Relaxed structures: amorphous SiO2/HfO2 with an oxide layer of 75% Ti and 25% B

Each slab has the added oxide between SiO2 below and HfO2 above. Learned potentials melted, quenched and relaxed it. DFT then relaxed only its middle, for up to 12 steps.

A slab (B2Hf24O111Si24Ti6), relaxed in r2SCAN:
167
Lattice="10.5 0 0 0 10.5 0 0 0 29" pbc="T T F"
O 2.996 5.014 5.33
O 5.366 3.873 5.731
O 5.246 6.572 5.67
Si 4.455 5.193 6.033
O 0.257 4.085 6.294
O 7.318 8.254 6.265
Si 1.819 4.564 6.397
O 7.016 1.911 6.469
O 10.146 8.079 6.619
Si 5.887 7.631 6.755
O 3.101 0.407 6.851
O 2.465 3.141 6.918
Si 5.922 2.995 6.991
O 4.772 8.794 7.008
O 1.563 6.036 7.061
Si 8.675 8.676 7.103
O 8.685 10.321 7.152
O 2.119 8.527 7.437
Si 8.118 1.306 7.503
Si 0.922 7.451 7.5
Si 3.167 1.871 7.599
O 9.255 2.443 7.614
Si 3.418 9.474 7.584
O 4.739 2.2 7.747
Si 10.026 3.853 7.748
O 4.248 5.209 7.69
O 6.521 4.073 8.082
O 9.201 5.213 8.148
O 6.17 6.789 8.129
O 8.483 7.932 8.528
Si 5.619 5.339 8.601
O 7.323 1.287 8.918
O 0.644 3.569 8.901
Si 9.276 6.598 9.047
O 0.328 7.123 8.993
O 2.486 1.594 9.054
O 3.622 9.763 9.187
Si 1.7 2.808 9.843
O 5.806 5.314 10.191
O 2.704 3.93 10.438
O 8.491 6.14 10.374
Si 7.702 0.893 10.465
O 1.216 9.961 10.501
O 9.317 0.691 10.553
Si 2.829 9.673 10.588
O 7.053 9.977 10.865
Si 7.002 6.031 11.038
O 0.97 2.04 11.06
Si 0.279 0.587 11.213
O 3.079 8.212 11.231
O 6.475 7.513 11.332
O 3.463 0.268 11.611
O 7.157 1.979 11.572
Si 2.997 4.125 12.04
Si 7.235 8.792 11.955
O 3.794 2.741 12.432
O 7.208 5.187 12.38
O 3.762 5.518 12.372
O 8.771 8.506 12.356
Ti 3.052 7.212 12.732
O 0.218 0.288 12.812
O 1.599 4.148 12.831
Si 3.49 1.238 12.871
O 9.724 5.709 13.124
O 1.355 6.939 13.058
Si 7.317 2.302 13.172
O 6.278 9.124 13.241
O 8.66 3.212 13.311
Si 8.396 4.829 13.407
Hf 10.018 7.774 13.768
O 4.661 0.689 13.936
B 0.794 0.878 13.927
O 2.205 1.094 13.895
O 6.163 3.172 13.927
O 7.321 0.882 13.979
Ti 0.93 5.115 14.244
O 3.242 8.428 14.158
Si 6.096 10.347 14.241
O 7.968 5.195 14.913
O 0.078 1.12 15.02
O 0.947 8.814 14.998
B 2.337 8.96 15.005
O 8.61 8.037 15.086
O 3.839 3.07 15.156
O 2.491 5.443 15.222
O 0.693 3.69 15.33
Si 5.454 3.448 15.365
O 10.447 6.351 15.461
O 5.79 9.894 15.76
Hf 3.777 1.058 15.994
Ti 8.597 6.443 16.039
O 5.626 4.842 16.078
O 2.701 9.775 16.074
Ti 2.552 3.998 16.287
O 5.705 2.163 16.383
O 2.191 1.991 16.733
Hf 0.107 2.245 16.7
O 6.853 7.005 16.784
Ti 6.046 8.572 17.144
Hf 0.787 9.165 17.215
O 9.105 5.249 17.466
O 8.902 2.613 17.645
O 1.866 7.452 17.584
O 10.287 0.394 17.651
O 3.757 4.314 17.734
O 9.764 7.835 17.742
O 1.188 4.171 17.758
O 4.619 7.615 17.788
O 4.311 0.739 17.874
Hf 5.572 5.638 17.996
Hf 0.475 6.064 18.092
Ti 5.674 2.127 18.38
O 6.5 3.811 18.545
O 7.104 9.008 18.482
O 1.862 9.589 18.868
O 6.947 1.118 18.975
Hf 8.422 4.238 19.104
Hf 8.897 0.878 19.178
O 7.172 6.1 19.22
Hf 3.17 7.704 19.29
Hf 3.004 0.654 19.44
Hf 8.427 7.74 19.367
O 1.858 2.28 19.52
Hf 2.688 4.079 19.459
O 1.822 5.955 19.606
O 4.374 5.943 19.733
O 4.438 2.462 19.787
O 9.688 5.969 19.777
O 9.524 2.596 19.929
O 4.191 9.406 19.901
O 9.452 9.498 19.858
O 3.184 0.731 21.477
O 8.435 0.731 21.466
O 3.185 4.209 21.475
O 8.436 4.208 21.467
O 3.198 7.719 21.471
O 8.449 7.719 21.462
O 0.465 0.721 21.672
O 5.713 0.721 21.671
O 0.465 4.214 21.673
O 5.714 4.215 21.671
O 0.476 7.718 21.663
O 5.724 7.719 21.659
Hf 9.861 5.966 21.949
Hf 9.861 9.468 21.947
Hf 4.597 2.468 21.962
Hf 9.849 2.467 21.956
Hf 4.609 5.967 21.953
Hf 4.609 9.469 21.955
Hf 7.198 7.717 23.047
Hf 1.939 0.719 23.063
Hf 7.192 0.72 23.055
Hf 1.94 4.214 23.062
Hf 7.192 4.214 23.055
Hf 1.947 7.716 23.056
O 3.235 2.47 23.444
O 8.485 2.469 23.435
O 3.243 5.967 23.426
O 8.493 5.966 23.418
O 3.243 9.47 23.427
O 8.494 9.471 23.416
O 0.791 2.467 23.485
O 6.044 2.469 23.484
O 0.802 5.97 23.48
O 6.053 5.972 23.476
O 0.801 9.464 23.479
O 6.054 9.465 23.477

A slab (B2Hf24O111Si24Ti6), relaxed in r2SCAN:
167
Lattice="10.5 0 0 0 10.5 0 0 0 29" pbc="T T F"
O 10.183 8.895 5.171
O 0.717 1.18 5.394
O 9.416 6.224 5.442
O 10.373 3.712 5.52
O 7.665 4.291 5.792
O 4.187 0.811 5.889
O 5.076 3.48 5.934
Si 9.2 7.764 5.937
Si 0.645 10.102 5.866
O 7.568 8.087 5.991
O 2.205 9.547 6.022
O 2.51 2.918 6.071
Si 9.216 4.729 6.096
Si 0.905 2.618 6.197
O 4.89 8.663 6.344
Si 3.995 2.358 6.463
Si 6.223 4.49 6.54
O 5.842 6.102 6.502
Si 3.746 9.859 6.563
Si 6.169 7.696 6.8
O 10.27 10.38 7.2
O 9.73 7.758 7.472
O 9.373 4.705 7.726
O 0.59 2.769 7.817
O 4.166 2.169 8.083
O 6.368 3.982 8.068
Si 9.988 9.17 8.213
O 3.679 10.112 8.183
O 6.127 0.39 8.365
O 6.428 7.874 8.423
Si 10.389 3.931 8.739
Si 4.596 0.791 8.846
O 0.977 9.071 8.834
O 8.571 9.499 8.891
Si 7.454 0.121 9.323
O 0.832 5.11 9.319
O 8.282 1.493 9.425
Si 6.221 4.244 9.629
O 5.858 5.794 9.751
Si 6.283 7.311 9.931
O 10.034 3.163 10.116
O 4.483 1.005 10.412
O 7.599 3.784 10.394
Si 1.382 8.726 10.383
Si 8.634 2.556 10.578
O 5.158 3.605 10.646
O 7.731 7.369 10.652
Si 0.7 5.673 10.835
O 1.258 7.174 10.758
O 2.876 9.162 10.79
O 6.835 10.445 10.848
O 5.165 7.992 10.884
O 0.273 9.511 11.273
O 9.653 5.684 11.369
Si 5.547 0.656 11.573
O 1.612 4.777 11.805
Si 4.056 8.719 11.81
Si 8.299 6.436 11.855
O 8.704 1.936 12.078
Ti 5.71 4.231 12.345
O 7.061 5.471 12.318
O 5.895 1.977 12.482
B 0.386 10.143 12.47
O 4.771 10.051 12.471
O 4.144 4.992 12.657
O 1.466 0.315 12.867
Si 2.654 4.361 12.955
O 8.686 7.381 13.106
O 3.477 7.902 13.079
O 2.757 2.785 13.217
O 9.647 10.171 13.211
Si 9.002 1.164 13.491
O 1.013 8.364 13.934
Hf 2.606 1.096 14.292
O 10.173 1.945 14.276
O 6.087 3.941 14.299
O 2.172 5.044 14.335
O 7.639 1.028 14.412
Ti 6.043 2.12 14.399
Ti 9.733 8.105 14.357
Si 2.577 8.303 14.402
O 4.538 1.387 14.849
O 2.981 9.748 14.96
O 10.317 6.571 15.269
O 2.834 7.25 15.622
O 8.64 8.744 15.661
O 8.925 3.873 15.82
Ti 2.654 5.489 15.997
O 7.743 6.108 16.103
O 1.721 1.402 16.184
Hf 10.302 2.493 16.163
O 4.279 4.746 16.24
Ti 9.467 5.491 16.34
O 6.488 2.536 16.361
Hf 6.212 4.663 16.48
O 1.071 4.258 16.551
Ti 7.21 0.922 16.8
O 8.93 1.104 16.831
O 6.234 9.731 16.89
Hf 7.372 8.011 17.008
B 2.079 0.607 17.274
O 5.92 6.577 17.541
O 1.155 10.188 17.718
O 3.203 0.879 18.022
O 2.501 5.794 18.128
O 10.24 2.848 18.184
O 9.935 5.56 18.23
O 8.655 7.826 18.457
O 6.439 1.092 18.588
O 6.473 4.302 18.551
Hf 1.06 4.43 18.596
Hf 5.046 9.78 18.681
O 3.517 8.54 18.884
Si 0.57 9.82 19.191
O 6.256 8.401 19.313
O 9.58 10.467 19.359
Hf 6.259 6.375 19.52
O 0.785 8.269 19.61
Hf 2.774 6.973 19.715
Hf 6.373 2.682 19.755
Hf 9.713 6.836 19.771
Hf 3.075 1.745 19.924
Hf 9.98 1.872 19.865
O 1.408 2.937 19.962
O 4.435 3.08 20.038
O 1.312 0.333 20.284
O 8.276 2.674 20.252
O 1.022 5.73 20.289
O 4.479 5.966 20.274
O 4.522 0.303 20.355
O 8.06 5.829 20.358
O 2.85 1.62 21.972
O 6.349 1.618 21.972
O 9.856 1.623 21.974
O 2.848 6.87 21.97
O 6.353 6.867 21.968
O 9.86 6.872 21.971
O 2.846 4.343 22.169
O 6.349 4.34 22.165
O 9.85 4.343 22.165
O 2.851 9.593 22.172
O 6.35 9.59 22.166
O 9.852 9.593 22.17
Hf 1.101 0.208 22.458
Hf 4.599 0.206 22.457
Hf 8.099 0.205 22.457
Hf 1.099 5.46 22.454
Hf 4.597 5.455 22.451
Hf 8.098 5.455 22.453
Hf 2.846 2.87 23.557
Hf 6.347 2.869 23.557
Hf 9.849 2.872 23.558
Hf 2.85 8.119 23.557
Hf 6.35 8.117 23.555
Hf 9.853 8.121 23.559
O 1.1 1.578 23.93
O 4.598 1.573 23.93
O 8.095 1.574 23.928
O 1.1 6.826 23.931
O 4.601 6.821 23.924
O 8.101 6.823 23.924
O 1.096 4.02 23.984
O 4.598 4.015 23.978
O 8.098 4.016 23.98
O 1.102 9.269 23.987
O 4.602 9.263 23.982
O 8.098 9.265 23.983

A slab (B2Hf24O111Si24Ti6), relaxed in r2SCAN:
167
Lattice="10.5 0 0 0 10.5 0 0 0 29" pbc="T T F"
O 1.71 0.561 5.311
O 2.025 3.406 5.438
O 8.828 3.955 5.749
O 2.77 6.049 5.7
O 9.518 6.581 5.69
O 4.935 7.755 5.813
O 2.35 8.626 5.818
O 10.242 9.147 5.784
Si 1.447 2 6.031
O 10.325 1.927 6.154
Si 1.227 9.735 6.154
O 7.623 1.511 6.259
Si 3.375 7.465 6.269
Si 2.111 4.739 6.414
O 7.717 8.217 6.365
Si 8.882 2.516 6.526
Si 9.522 5.212 6.533
Si 9.323 7.994 6.473
Si 6.15 8.318 6.785
O 0.576 4.932 6.912
O 5.924 9.937 6.877
Si 6.875 0.625 7.425
O 2.175 1.933 7.489
O 3.033 4.495 7.71
O 1.116 10.161 7.743
O 8.635 5.38 7.9
O 3.365 7.484 7.894
O 9.944 7.774 7.979
O 8.842 2.826 8.124
O 5.944 7.46 8.165
O 8.086 10.448 8.27
O 5.98 1.523 8.417
Si 1.67 0.915 8.641
Si 8.258 4.146 8.876
Si 4.543 7.228 8.983
O 6.67 3.954 9.099
Si 3.395 4.401 9.258
Si 0.059 8.079 9.437
O 0.532 1.784 9.509
Si 5.811 2.642 9.543
O 4.319 3.14 9.506
O 4.265 5.738 9.589
O 1.619 7.915 9.739
O 10.081 9.592 9.793
Si 8.512 10.011 9.754
O 2.72 1.057 9.891
O 2.093 3.912 10.113
O 7.672 8.649 10.148
O 4.163 8.218 10.228
O 8.825 4.349 10.408
Si 1.75 2.343 10.484
O 9.805 7.123 10.511
O 8.419 0.532 11.028
O 6.056 2.012 11.007
Si 2.703 8.026 10.953
Si 8.46 7.696 11.212
O 7.735 6.395 11.778
O 2.704 6.652 11.843
Si 8.326 4.864 11.878
O 2.247 9.159 12.007
O 1.61 2.297 12.066
O 8.91 8.766 12.376
Si 9.039 10.449 12.41
O 7.089 4.045 12.488
Ti 5.819 2.794 12.644
O 0.108 0.23 12.674
O 4.219 3.633 12.837
O 9.493 4.785 13.014
Si 2.896 6.705 13.45
Ti 1.19 9.401 13.511
O 8.249 0.236 13.779
Ti 1.325 1.838 13.786
B 3.28 3.938 13.776
O 4.125 7.682 13.789
O 6.665 8.412 13.852
O 3.009 5.243 14.091
O 1.603 7.456 14.137
O 6.138 1.9 14.151
O 10.262 2.601 14.311
O 2.587 2.96 14.439
O 1.933 0.17 14.472
Si 9.704 4.109 14.512
O 10.16 8.842 14.608
Ti 8.222 9.036 14.567
Si 5.436 7.822 14.708
O 5.861 6.261 15.044
O 8.266 4.014 15.32
O 0.242 5.075 15.311
O 8.536 6.865 15.424
Hf 0.05 7.057 15.512
Hf 6.852 2.223 15.967
Ti 7.22 5.625 15.977
O 5.215 8.735 16.004
O 8.005 9.527 16.236
O 6.108 3.972 16.548
O 5.574 1.202 17.104
O 0.396 7.797 17.288
O 0.339 2.798 17.358
O 8.024 1.493 17.458
O 3.185 5.747 17.649
O 6.67 6.257 17.638
O 3.046 8.484 17.572
Hf 4.728 9.77 17.624
O 3.029 0.49 17.679
O 3.266 3.29 17.716
O 10.24 0.089 17.761
Ti 8.473 10.002 17.933
Hf 1.483 4.277 17.983
Hf 4.851 4.577 18.027
O 9.964 5.282 18.075
Hf 1.506 9.68 18.094
O 6.675 9.736 18.482
B 9.008 4.738 18.941
O 8.655 8.31 18.928
Hf 10.22 1.894 18.996
Hf 6.588 1.463 19.097
Hf 3.173 7.138 19.121
Hf 3.216 1.874 19.167
O 5.279 3.035 19.224
O 8.778 3.452 19.196
Hf 10.303 7.083 19.178
Hf 6.714 7.501 19.235
O 4.893 8.299 19.175
O 4.822 0.528 19.635
O 1.464 0.584 19.628
O 1.464 3.099 19.567
O 1.467 5.791 19.584
O 4.961 5.834 19.639
O 1.408 8.344 19.581
O 8.487 0.642 19.674
O 8.424 5.8 19.667
O 3.2 1.732 21.299
O 6.701 1.74 21.305
O 10.194 1.736 21.293
O 3.209 6.981 21.294
O 6.716 6.988 21.298
O 10.199 6.982 21.29
O 3.206 4.453 21.495
O 6.705 4.46 21.501
O 10.204 4.454 21.491
O 3.207 9.705 21.486
O 6.706 9.709 21.494
O 10.202 9.709 21.483
Hf 1.453 0.321 21.772
Hf 4.956 0.324 21.785
Hf 8.453 0.328 21.779
Hf 1.455 5.567 21.776
Hf 4.956 5.572 21.784
Hf 8.458 5.575 21.78
Hf 3.201 2.983 22.887
Hf 6.702 2.989 22.891
Hf 10.201 2.984 22.883
Hf 3.207 8.235 22.877
Hf 6.711 8.237 22.883
Hf 10.206 8.236 22.873
O 1.446 1.687 23.248
O 1.455 6.939 23.243
O 4.948 1.69 23.261
O 8.454 1.694 23.256
O 1.452 4.13 23.311
O 4.95 4.133 23.315
O 8.455 4.138 23.312
O 4.961 6.94 23.253
O 8.465 6.944 23.255
O 1.456 9.381 23.298
O 4.956 9.381 23.307
O 8.458 9.387 23.305

A slab (B2Hf24O111Si24Ti6), relaxed in r2SCAN:
167
Lattice="10.5 0 0 0 10.5 0 0 0 29" pbc="T T F"
O 8.546 9.016 5.201
O 9.991 1.163 5.398
O 8.214 6.169 5.431
O 1.482 3.083 5.827
O 9.409 3.753 5.844
O 6.736 4.058 6.027
Si 7.879 7.685 5.965
Si 9.007 10.452 5.953
O 2.165 5.665 6.11
O 6.249 7.796 6.12
O 7.59 0.715 6.17
Si 10.462 2.546 6.187
Si 8.198 4.75 6.274
O 4.088 3.887 6.447
O 3.49 7.952 6.414
Si 2.477 4.132 6.595
O 5.176 10.099 6.636
Si 4.969 8.501 6.858
Si 2.273 7.023 7.008
Si 5.566 3.624 7.076
O 0.841 7.789 7.058
Si 6.334 0.602 7.188
O 9.816 9.944 7.278
O 5.664 2.043 7.388
O 8.616 7.689 7.403
O 10.492 2.224 7.77
Si 10.016 8.405 7.779
O 8.33 4.993 7.891
O 2.137 4.033 8.18
O 4.992 8.235 8.447
O 5.89 4.426 8.474
O 2.608 6.528 8.533
O 6.987 0.029 8.553
O 1.1 0.236 9.229
Si 0.097 1.507 9.199
Si 7.31 4.896 9.155
Si 3.707 7.544 9.317
O 10.441 8.429 9.348
O 9.107 1.152 9.703
Si 1.618 3.976 9.722
O 6.99 6.384 9.775
O 2.684 8.722 9.798
Si 7.665 0.487 10.006
Si 1.167 9.321 9.986
O 0.862 2.593 10.106
O 0.543 5.102 10.196
O 7.962 3.962 10.25
O 4.456 6.724 10.508
O 6.564 1.541 10.59
O 2.863 4.096 10.758
Si 6.001 6.574 11.056
O 7.939 9.99 11.297
O 0.9 9.522 11.579
Si 7.943 4.641 11.725
Si 0.182 5.622 11.693
O 9.063 5.813 11.813
O 0.966 7.01 11.822
Si 5.723 1.347 11.954
O 6.442 5.264 11.952
O 4.943 10.438 11.986
O 6.172 7.835 12.051
O 4.811 2.645 12.192
Ti 3.437 3.772 12.435
O 8.341 3.412 12.643
Si 1.386 8.349 12.6
O 2.966 8.41 12.795
O 0.616 4.716 12.969
Hf 4.82 8.803 13.061
O 6.775 1.248 13.249
O 3.929 5.275 13.319
Hf 8.059 10.018 13.299
O 2.48 2.914 13.746
O 9.589 0.61 13.903
O 0.723 8.372 14.051
Ti 7.848 2.791 14.247
O 8.664 8.45 14.341
O 1.426 0.634 14.366
O 4.106 0.919 14.503
O 6.136 9.529 14.508
Si 2.663 1.631 14.737
O 6.395 3.77 14.717
B 0.13 0.822 14.788
O 4.518 7.279 14.839
Si 3.791 5.778 14.859
Hf 0.465 4.743 14.97
Si 10.032 7.998 15.074
O 9.248 3.401 15.206
O 2.248 5.665 15.333
Ti 5.734 0.773 15.397
O 10.036 6.396 15.402
O 7.606 1.37 15.545
B 5.49 3.762 15.735
O 4.64 4.813 15.9
O 10.432 1.261 16.088
O 2.579 2.179 16.235
O 10.371 8.86 16.417
O 5.438 2.606 16.525
Hf 5.221 8.352 16.459
O 5.229 10.34 16.783
Ti 8.889 2.115 16.917
O 0.518 3.991 16.937
O 3.7 7.881 17.508
O 6.591 7.672 17.626
O 7.939 3.531 17.665
Hf 1.447 2.267 17.835
O 7.627 0.956 17.924
O 1.995 0.204 17.995
Ti 0.756 9.217 17.976
Ti 6.204 2.3 18.308
O 2.601 4.072 18.281
Hf 1.015 5.429 18.324
O 1.261 7.43 18.276
O 9.963 1.863 18.532
O 5.739 3.92 19.037
O 4.959 1.37 19.114
O 9.965 9.626 19.067
O 9.961 4.96 19.31
Hf 3.119 7.629 19.442
Hf 6.288 7.72 19.544
Hf 3.357 0.32 19.614
Hf 8.606 0.456 19.594
Hf 8.155 4.264 19.55
O 4.679 6.275 19.628
Hf 3.922 4.419 19.705
O 4.649 9.027 19.692
O 2.299 2.097 19.88
O 2.2 5.784 20.048
O 7.529 2.32 20.078
O 7.299 5.965 20.078
O 2.063 9.26 20.087
O 7.36 9.384 20.073
O 3.372 0.571 21.714
O 8.624 0.574 21.723
O 3.371 4.075 21.716
O 8.621 4.077 21.723
O 3.373 7.574 21.715
O 8.623 7.573 21.722
O 0.844 0.579 21.914
O 6.096 0.581 21.914
O 0.843 4.078 21.911
O 6.095 4.08 21.914
O 0.845 7.578 21.913
O 6.097 7.58 21.916
Hf 1.958 2.329 22.199
Hf 7.21 2.329 22.206
Hf 1.959 5.828 22.199
Hf 7.211 5.829 22.208
Hf 1.96 9.328 22.2
Hf 7.212 9.329 22.207
Hf 4.623 0.577 23.3
Hf 9.876 0.578 23.306
Hf 4.623 4.078 23.3
Hf 9.876 4.078 23.305
Hf 4.623 7.578 23.301
Hf 9.876 7.577 23.305
O 0.522 2.329 23.727
O 3.329 2.326 23.67
O 5.77 2.329 23.727
O 8.58 2.33 23.679
O 0.523 5.827 23.726
O 3.33 5.83 23.671
O 5.77 5.828 23.728
O 8.581 5.83 23.681
O 0.522 9.329 23.726
O 3.33 9.326 23.672
O 5.77 9.331 23.727
O 8.582 9.325 23.68

A slab (B2Hf24O111Si24Ti6), relaxed in r2SCAN:
167
Lattice="10.5 0 0 0 10.5 0 0 0 29" pbc="T T F"
O 1.194 2.421 5.24
O 9.444 0.815 5.6
O 1.853 4.984 5.623
O 3.773 2.955 5.666
O 1.628 7.661 5.718
O 3.962 6.274 5.944
O 5.391 8.342 5.874
O 7.312 9.922 5.899
O 5.031 0.62 6.014
Si 2.246 3.444 5.958
O 1.341 10.381 6.019
Si 0.433 1.247 6.062
O 9.752 8.802 6.189
Si 2.404 6.354 6.313
O 6.418 5.698 6.445
Si 0.856 8.887 6.457
Si 5.823 9.786 6.488
Si 8.786 10.09 6.452
Si 4.861 2.137 6.573
O 6.269 3.005 6.585
Si 5.295 6.881 6.588
Si 6.443 4.4 7.437
O 0.125 1.775 7.566
O 2.088 3.343 7.557
O 2.34 6.485 7.942
O 4.353 1.982 8.124
O 1.108 8.76 8.054
O 5.719 9.681 8.117
O 8.699 10.322 8.067
O 5.27 7.155 8.19
O 5.158 4.375 8.433
Si 0.986 2.712 8.546
O 7.704 4.504 8.468
Si 1.553 7.498 8.956
Si 5.941 8.342 9.045
O 0.121 3.906 9.193
Si 4.827 3.036 9.31
O 7.543 8.227 9.291
Si 8.97 3.97 9.391
Si 8.397 9.614 9.47
O 8.652 2.4 9.585
O 0.295 6.689 9.644
O 1.681 2.059 9.831
O 6.106 2.351 9.987
O 2.431 7.921 10.238
O 7.456 0.132 10.287
O 5.136 8.562 10.396
O 9.71 9.34 10.367
Si 7.489 1.731 10.483
O 8.947 4.979 10.647
O 4.017 3.515 10.661
O 2.108 10.379 10.845
Si 10.159 6.006 11.005
Si 1.514 1.308 11.248
Si 2.207 8.924 11.489
O 9.354 7.172 11.814
O 0.027 1.409 11.866
Si 9.797 8.706 11.869
O 7.822 2.063 12
O 0.765 5.339 11.984
Si 5.05 8.843 11.956
Si 4.384 3.852 12.213
O 0.845 8.738 12.342
O 5.126 5.279 12.357
O 3.521 8.832 12.43
O 2.481 1.817 12.456
O 5.756 10.211 12.455
O 5.979 7.764 12.724
O 8.799 9.512 12.869
O 5.225 2.703 12.995
O 2.972 3.988 13.116
Ti 9.272 1.842 13.156
B 2.287 2.77 13.399
Si 5.828 6.295 13.429
Ti 7.157 9.892 13.559
O 9.383 3.545 13.725
Ti 1.449 5.385 13.724
O 7.355 5.888 13.723
O 2.359 6.828 13.711
O 7.254 1.119 14.151
Si 6.034 2.238 14.328
O 1.499 2.77 14.475
O 10.285 5.978 14.494
Ti 8.251 4.635 14.649
O 9.762 1.03 14.71
O 4.94 6.463 14.756
O 6.8 3.512 14.96
O 6.504 9.19 15.116
O 5.018 1.414 15.316
O 1.812 0.028 15.356
O 2.257 5.229 15.64
Hf 3.264 7.088 15.572
Hf 0.653 1.576 15.949
O 1.27 8.204 15.907
Ti 5.212 10.162 15.943
Ti 10.263 6.943 15.997
O 3.948 8.984 16.117
O 8.826 7.941 16.209
B 1.317 9.576 16.172
O 8.601 5.135 16.36
O 0.705 10.133 17.299
O 9.527 1.994 17.353
O 1.357 2.992 17.44
O 0.568 6.099 17.486
O 3.453 6.512 17.529
Hf 2.242 4.81 17.627
O 6.217 6.495 17.598
O 6.176 10.075 17.575
Hf 7.457 8.186 17.696
O 6.74 2.937 17.914
Hf 7.565 4.878 18.088
Hf 7.874 1.141 18.249
O 8.653 9.713 18.354
O 8.514 6.802 18.688
O 4.082 1.2 18.814
O 3.918 4.37 18.758
Hf 0.035 2.791 19.095
O 9.186 4.389 19.146
Hf 4.834 6.554 19.094
Hf 5.13 2.831 19.223
Hf 10.484 10.05 19.216
Hf 10.296 6.281 19.318
Hf 4.913 9.931 19.315
O 3.847 8.308 19.351
O 1.206 4.69 19.603
O 0.637 8.168 19.631
O 6.377 8.258 19.584
O 1.168 1.15 19.701
O 9.146 1.311 19.704
O 6.284 4.809 19.718
O 6.446 1.111 19.758
O 5.195 2.939 21.346
O 10.445 2.94 21.344
O 5.194 6.442 21.345
O 10.444 6.442 21.343
O 5.194 9.939 21.343
O 10.444 9.942 21.343
O 2.473 2.933 21.54
O 7.722 2.934 21.541
O 2.472 6.431 21.54
O 7.723 6.432 21.542
O 2.472 9.933 21.54
O 7.722 9.933 21.539
Hf 1.359 1.183 21.829
Hf 6.609 1.182 21.828
Hf 1.36 4.683 21.828
Hf 6.61 4.684 21.829
Hf 1.36 8.183 21.826
Hf 6.61 8.183 21.828
Hf 3.945 2.932 22.93
Hf 9.196 2.933 22.93
Hf 3.945 6.432 22.929
Hf 9.196 6.433 22.928
Hf 3.946 9.931 22.928
Hf 9.195 9.933 22.929
O 5.241 1.185 23.3
O 10.491 1.188 23.302
O 5.24 4.687 23.301
O 10.491 4.688 23.299
O 5.24 8.187 23.301
O 10.491 8.188 23.299
O 2.8 1.182 23.354
O 8.05 1.183 23.353
O 2.799 4.682 23.355
O 8.05 4.683 23.357
O 2.8 8.181 23.352
O 8.051 8.183 23.354
